Relaxed surfaces of YZrSn (I4/mmm)

Miller indices refer to the conventional cell with roughly a = 4.4 Å, c = 16.5 Å. A slab's termination, or an adsorbate's site, needn't be the most stable one. Unless it was free, the lattice is the bulk crystal's, which may come from another functional.

A (112) slab (8 Sn, 8 Y and 8 Zr atoms, net moment 12.9 μB), relaxed in r2SCAN:
24
Lattice="6.1846 0 0 0 8.832 0 0 0 25.3636" pbc="T T F"
Sn 0 2 7.612
Y 3.092 2.673 8.052
Zr 1.49 8.354 8.461
Zr 4.694 8.354 8.461
Y 0 5.01 8.803
Sn 3.092 5.773 8.845
Sn 3.092 0.947 10.612
Y 0 1.647 10.832
Zr 1.54 7.214 11.201
Zr 4.645 7.214 11.201
Y 3.092 4.005 11.604
Sn 0 4.65 11.916
Sn 0 8.683 13.448
Y 3.092 0.496 13.76
Zr 1.54 6.119 14.162
Zr 4.645 6.119 14.162
Y 0 2.854 14.532
Sn 3.092 3.554 14.752
Sn 3.092 7.56 16.518
Y 0 8.323 16.56
Zr 1.49 4.98 16.902
Zr 4.694 4.98 16.902
Y 3.092 1.828 17.311
Sn 0 2.501 17.752

A (100) slab (10 Sn, 10 Y and 10 Zr atoms, net moment 12.5 μB), relaxed in r2SCAN:
30
Lattice="4.3732 0 0 0 16.5458 0 0 0 24.0464" pbc="T T F"
Zr 2.187 0 7.609
Sn 0 2.175 7.618
Sn 0 14.371 7.618
Y 0 5.426 7.738
Y 0 11.12 7.738
Zr 2.187 8.273 7.786
Zr 0 0 9.771
Y 2.187 2.844 9.82
Sn 2.187 6.057 9.849
Sn 2.187 10.489 9.849
Y 2.187 13.702 9.82
Zr 0 8.273 9.882
Zr 2.187 0 12.023
Sn 0 2.15 12.023
Y 0 5.358 12.023
Zr 2.187 8.273 12.023
Y 0 11.187 12.023
Sn 0 14.395 12.023
Y 2.187 2.844 14.226
Sn 2.187 6.057 14.197
Zr 0 8.273 14.165
Sn 2.187 10.489 14.197
Y 2.187 13.702 14.226
Zr 0 0 14.275
Y 0 5.426 16.308
Zr 2.187 8.273 16.261
Y 0 11.12 16.308
Zr 2.187 0 16.437
Sn 0 2.175 16.428
Sn 0 14.371 16.428

A (114) slab (10 Sn, 10 Y and 10 Zr atoms, net moment 15 μB), relaxed in r2SCAN:
30
Lattice="6.1846 0 0 3.0923 10.3291 0 0 0 26.1914" pbc="T T F"
Y 6.185 4.441 7.79
Sn 3.092 5.021 7.953
Sn 6.185 10.193 8.148
Zr 4.687 7.581 8.306
Zr 7.683 7.581 8.306
Y 6.185 0.349 8.771
Y 3.092 2.481 9.981
Sn 6.185 3.028 10.521
Zr 4.642 5.697 10.612
Zr 7.727 5.697 10.612
Sn 3.092 8.345 10.765
Y 6.185 8.968 11.157
Y 6.185 0.64 12.584
Sn 3.092 1.217 12.999
Zr 1.546 3.849 13.096
Zr 4.638 3.849 13.096
Sn 6.185 6.481 13.192
Y 3.092 7.058 13.608
Y 6.185 9.059 15.034
Sn 3.092 9.682 15.427
Zr 1.55 2 15.579
Zr 4.635 2 15.579
Sn 3.092 4.669 15.67
Y 6.185 5.216 16.21
Y 3.092 7.349 17.42
Zr 1.594 0.116 17.885
Zr 4.59 0.116 17.885
Sn 6.185 7.834 18.043
Sn 6.185 2.677 18.238
Y 3.092 3.256 18.402

A (213) slab (24 Sn, 24 Y and 24 Zr atoms, net moment 23.5 μB), relaxed in r2SCAN:
72
Lattice="9.7787 0 0 -1.9557 17.5553 0 0 0 26.3597" pbc="T T F"
Y -0.862 13.939 7.996
Zr 6.887 16.862 7.99
Y 0.284 5.033 8.079
Sn 3.034 6.179 8.28
Sn 2.044 14.92 8.32
Sn 0.12 1.989 8.665
Sn -0.826 10.866 8.76
Zr 0.184 17.212 8.885
Zr 1.136 8.557 8.966
Zr 3.165 17.515 9.426
Y 2.963 3.114 9.512
Zr 4.021 8.731 9.467
Y 2.003 11.898 9.515
Y 4.934 14.559 9.534
Y 5.824 5.726 9.669
Sn 8.76 6.756 10.17
Zr 6.94 9.162 10.27
Sn 7.847 15.503 10.387
Zr 7.873 0.396 10.483
Sn 5.895 2.714 10.542
Sn 4.943 11.46 10.485
Y 8.834 3.712 11.33
Y 7.842 12.473 11.344
Zr 0.915 0.681 11.398
Y 1.97 6.363 11.392
Zr -0.149 9.485 11.447
Y 1.048 15.142 11.408
Sn 4.909 7.416 12.044
Sn 3.954 16.166 12.049
Zr 3.871 0.907 12.053
Zr 2.896 9.71 12.093
Sn 1.967 3.358 12.47
Sn 0.982 12.138 12.474
Y 3.941 13.085 12.996
Y 4.905 4.344 13.115
Zr 5.926 10.081 13.106
Y 7.807 7.048 13.245
Zr 6.787 1.311 13.253
Y 6.815 15.863 13.364
Sn 0.966 8.034 13.89
Sn -0.004 16.81 13.886
Zr 0.037 1.683 14.266
Sn 7.803 3.976 14.315
Zr -0.937 10.485 14.306
Sn 6.803 12.781 14.311
Zr 3.083 1.908 14.913
Y 0.964 5.03 14.968
Y 3.878 7.68 15.029
Zr 2.019 10.712 14.962
Y -0.07 13.805 14.952
Y 2.915 16.475 15.016
Sn 6.817 8.678 15.817
Zr 4.839 10.996 15.877
Sn 5.814 17.487 15.874
Sn 2.91 13.444 15.972
Zr 5.772 2.23 16.089
Sn 3.952 4.636 16.19
Y 6.888 5.666 16.691
Y -0.029 8.278 16.848
Y 5.823 14.389 16.825
Y -1.025 17.049 16.844
Zr 8.691 2.661 16.893
Zr 7.592 11.433 16.934
Zr 1.798 2.835 17.394
Zr 0.794 11.736 17.475
Sn 3.76 0.526 17.599
Sn 2.814 9.403 17.694
Sn -1.066 14.028 18.039
Sn -0.101 5.213 18.08
Y 2.649 6.36 18.281
Zr 3.87 12.085 18.37
Y 1.84 15.009 18.363

A (116) slab (12 Sn, 12 Y and 12 Zr atoms, net moment 11.2 μB), relaxed in r2SCAN:
36
Lattice="6.1846 0 0 0 12.4299 0 0 0 27.8469" pbc="T T F"
Y 0 3.621 7.891
Sn 3.092 4.109 8.099
Zr 1.501 6.555 8.971
Zr 4.683 6.555 8.971
Sn 0 9.155 9.291
Y 3.092 1.391 9.767
Y 3.092 9.53 9.986
Sn 0 1.715 10.263
Zr 1.542 4.298 10.893
Zr 4.643 4.298 10.893
Sn 3.092 6.872 11.513
Y 0 11.347 11.64
Y 0 7.405 12.029
Sn 3.092 11.859 12.197
Zr 1.558 1.997 12.949
Zr 4.627 1.997 12.949
Sn 0 4.597 13.545
Y 3.092 9.113 13.77
Y 3.092 5.098 14.077
Sn 0 9.614 14.302
Zr 1.558 12.214 14.898
Zr 4.627 12.214 14.898
Sn 3.092 2.352 15.65
Y 0 6.806 15.818
Y 0 2.864 16.206
Sn 3.092 7.339 16.334
Zr 1.542 9.912 16.954
Zr 4.643 9.912 16.954
Sn 0 0.065 17.584
Y 3.092 4.68 17.861
Y 3.092 0.39 18.08
Sn 0 5.056 18.556
Zr 1.501 7.656 18.876
Zr 4.683 7.656 18.876
Sn 3.092 10.102 19.748
Y 0 10.59 19.956

A (213) slab (12 Sn, 12 Y and 12 Zr atoms, net moment 14.1 μB), relaxed in r2SCAN with the first 15 atoms held:
36
Lattice="8.832 0 0 1.0827 9.7186 0 0 0 26.3154" pbc="T T F"
Y 3.959 7.43 11.248
Y 0.542 0.924 11.337
Zr 7.208 9.036 11.292
Sn 8.703 3.95 12.019
Zr 6.125 2.269 12.214
Sn 3.547 0.589 12.409
Y 2.876 3.615 13.091
Zr 6.125 5.221 13.136
Y 9.374 6.827 13.18
Sn 7.621 0.135 13.862
Zr 6.125 8.173 14.057
Sn 3.547 6.492 14.252
Y 2.876 9.519 14.934
Zr 5.042 1.406 14.979
Y 8.291 3.012 15.023
Y 2.81 8.827 7.993
Sn 0.867 1.982 8.236
Sn 5.755 8.353 8.673
Zr 7.191 0.278 8.758
Y 3.897 1.578 9.488
Zr 7.246 3.142 9.508
Y 1.615 4.689 9.649
Sn 0.941 7.722 10.092
Zr 7.159 6.222 10.304
Sn 4.675 4.43 10.494
Zr 5.109 4.328 15.847
Sn 7.63 6.045 15.792
Sn 2.464 2.703 16.001
Y 1.875 5.734 16.767
Zr 5.02 7.378 16.786
Y 8.353 8.922 16.828
Zr 3.912 0.572 17.634
Sn 6.565 2.177 17.629
Sn 2.52 8.558 18.018
Y 0.843 1.831 18.408
Zr 4.008 3.448 18.351

A (101) slab (6 Sn, 6 Y and 6 Zr atoms, net moment 3.8 μB), relaxed in r2SCAN with the first 6 atoms held:
18
Lattice="4.3732 0 0 -2.1866 8.557 0 0 0 27.1642" pbc="T T F"
Y 0 4.086 11.878
Zr 2.187 6.881 12.617
Y 2.187 1.118 13.355
Sn 2.187 4.22 14.175
Zr 0 6.322 14.731
Sn 2.187 8.424 15.286
Y 0 5.356 7.825
Zr 2.187 7.93 8.536
Y 2.187 2.102 9.038
Sn 2.187 5.255 9.988
Zr 0 7.391 10.584
Sn 0 1.023 11.059
Y 0 2.952 16.097
Zr 2.187 5.766 16.761
Y 0 8.508 17.76
Sn 2.187 3.109 18.314
Zr 0 5.087 18.959
Sn 2.187 7.007 19.487

A (312) slab (16 Sn, 16 Y and 16 Zr atoms, net moment 19.4 μB), relaxed in r2SCAN with the first 20 atoms held:
48
Lattice="8.832 0 0 -4.3308 13.1336 0 0 0 25.4949" pbc="T T F"
Zr 7.208 3.105 10.701
Zr 5.042 9.672 10.701
Y 2.876 6.773 10.907
Sn 5.712 0.427 11.025
Sn 0.954 1.771 11.742
Y -0.541 8.559 11.86
Zr 6.125 5.66 12.065
Zr 3.96 12.227 12.065
Y 3.959 2.762 12.271
Sn 2.464 9.55 12.389
Sn -2.294 10.893 13.106
Y 0.542 4.547 13.224
Zr 7.208 1.649 13.429
Zr 5.042 8.216 13.429
Y 0.711 11.884 13.635
Sn 3.547 5.538 13.753
Sn -1.211 6.881 14.47
Y 1.625 0.536 14.588
Zr 6.125 4.204 14.793
Zr 3.96 10.771 14.793
Sn 1.955 0.728 7.686
Y 0.588 7.472 7.977
Zr 7.331 4.286 8.17
Zr 5.137 11.177 8.199
Y 4.951 1.648 8.314
Sn 3.534 8.558 8.258
Sn -1.193 9.765 8.975
Y 1.634 3.437 9.181
Zr 6.071 7.169 9.233
Zr 8.287 0.67 9.277
Sn 4.649 4.478 9.565
Y 1.794 10.793 9.603
Sn -0.148 5.783 10.381
Y -1.636 12.571 10.533
Y 1.807 7.871 14.962
Sn 4.649 1.526 15.114
Sn -0.148 2.831 15.93
Y -1.623 9.649 15.892
Zr 5.046 6.639 16.218
Zr 7.262 0.139 16.262
Y 2.868 3.871 16.314
Sn 1.363 10.678 16.519
Y -0.449 5.661 17.181
Sn -3.364 11.884 17.237
Zr 6.002 3.023 17.325
Zr 3.865 9.266 17.296
Y -0.418 12.971 17.518
Sn 2.547 6.581 17.808

A (323) slab (18 Sn, 18 Y and 18 Zr atoms, net moment 16.3 μB), relaxed in r2SCAN with the first 21 atoms held:
54
Lattice="10.7821 0 0 -1.0264 12.3875 0 0 0 25.9329" pbc="T T F"
Y 7.677 1.673 11.175
Zr 2.217 3.657 11.204
Y 7.539 5.642 11.232
Sn 8.763 8.537 11.671
Zr 3.991 6.12 11.796
Sn 10 3.703 11.921
Y 0.443 6.599 12.36
Zr 5.765 8.583 12.388
Y 0.304 10.567 12.417
Sn 2.555 1.075 12.855
Zr 7.538 11.046 12.981
Sn 2.766 8.629 13.106
Y 3.99 11.524 13.544
Zr 10.339 1.121 13.573
Y 4.878 3.106 13.601
Sn 6.103 6.001 14.04
Zr 1.33 3.584 14.165
Sn 7.34 1.167 14.291
Y 8.564 4.062 14.729
Zr 3.104 6.047 14.758
Y 8.426 8.031 14.786
Y 6.663 3.302 7.879
Zr 1.266 1.393 8.076
Sn 7.813 6.181 8.065
Sn 9.123 1.39 8.371
Zr 3.132 3.747 8.412
Y 10.314 4.255 8.877
Zr 4.864 6.072 8.899
Y 10.104 8.157 8.957
Sn 0.614 11.046 9.239
Sn 1.853 6.29 9.457
Zr 6.528 8.466 9.566
Zr 8.392 11.166 9.952
Y 3.941 0.729 10.051
Y 3.076 9.119 10.056
Sn 5.223 3.572 10.557
Sn 5.422 11.144 10.65
Zr 0.377 1.142 10.723
Sn 9.632 10.945 15.299
Sn 0.133 6.139 15.446
Zr 4.742 8.412 15.556
Y 2.245 0.605 15.938
Y 1.335 9.049 15.87
Zr 6.608 10.817 15.993
Zr 9.498 1.131 16.39
Sn 3.441 3.487 16.578
Sn 3.65 11.043 16.695
Y 5.952 1.526 16.987
Zr 0.452 3.598 17.009
Y 5.911 5.372 17.048
Zr 2.4 6.25 17.428
Sn 6.943 8.232 17.56
Sn 8.34 3.456 17.91
Y 9.42 6.384 18.076

A (314) slab (18 Sn, 18 Y and 18 Zr atoms, net moment 19.3 μB), relaxed in r2SCAN with the first 19 atoms held:
54
Lattice="8.832 0 0 2.1654 13.6586 0 0 0 28.155" pbc="T T F"
Y 3.959 6.373 12.375
Zr 6.125 1.129 12.636
Zr 7.208 7.959 12.636
Sn 5.712 13.096 12.602
Sn 8.703 2.821 12.669
Y 1.625 9.544 12.896
Y 2.876 2.344 13.686
Zr 6.125 3.93 13.947
Sn 4.63 9.067 13.913
Zr 7.208 10.759 13.947
Sn 9.786 12.45 13.981
Y 9.374 5.515 14.208
Y 3.959 11.974 14.998
Sn 3.547 5.038 15.225
Zr 6.125 6.73 15.259
Sn 8.703 8.422 15.292
Zr 7.208 13.559 15.259
Y 8.291 1.486 15.519
Y 2.876 7.945 16.31
Y 3.846 12.224 8.081
Sn 0.823 1.382 8.674
Sn 6.816 11.658 8.678
Zr 9.286 13.314 9.084
Y 2.829 8.094 9.3
Y 3.868 0.804 9.867
Sn 5.717 7.509 9.977
Zr 8.149 9.227 9.961
Sn 1.936 10.876 9.996
Zr 7.221 2.418 10.105
Y 1.607 3.875 10.413
Y 5.001 10.429 11.072
Sn 4.637 3.494 11.242
Sn 9.748 6.829 11.242
Zr 7.158 5.272 11.307
Zr 8.235 11.906 11.419
Y 2.713 13.584 11.614
Sn 2.439 1.031 16.503
Zr 5.083 2.637 16.547
Zr 6.163 9.521 16.519
Sn 7.632 4.38 16.688
Y 9.377 11.113 16.829
Y 1.875 3.942 17.633
Sn 3.581 10.657 17.748
Zr 6.195 12.368 17.782
Zr 5 5.426 17.867
Sn 6.584 0.382 18.001
Y 8.346 7.097 18.102
Zr 5.062 8.291 18.947
Y 2.994 13.511 18.858
Zr 3.95 1.461 19.002
Sn 2.552 6.587 19.242
Sn 7.61 9.948 19.318
Y 1.884 9.502 19.964
Zr 5.067 11.228 20.205
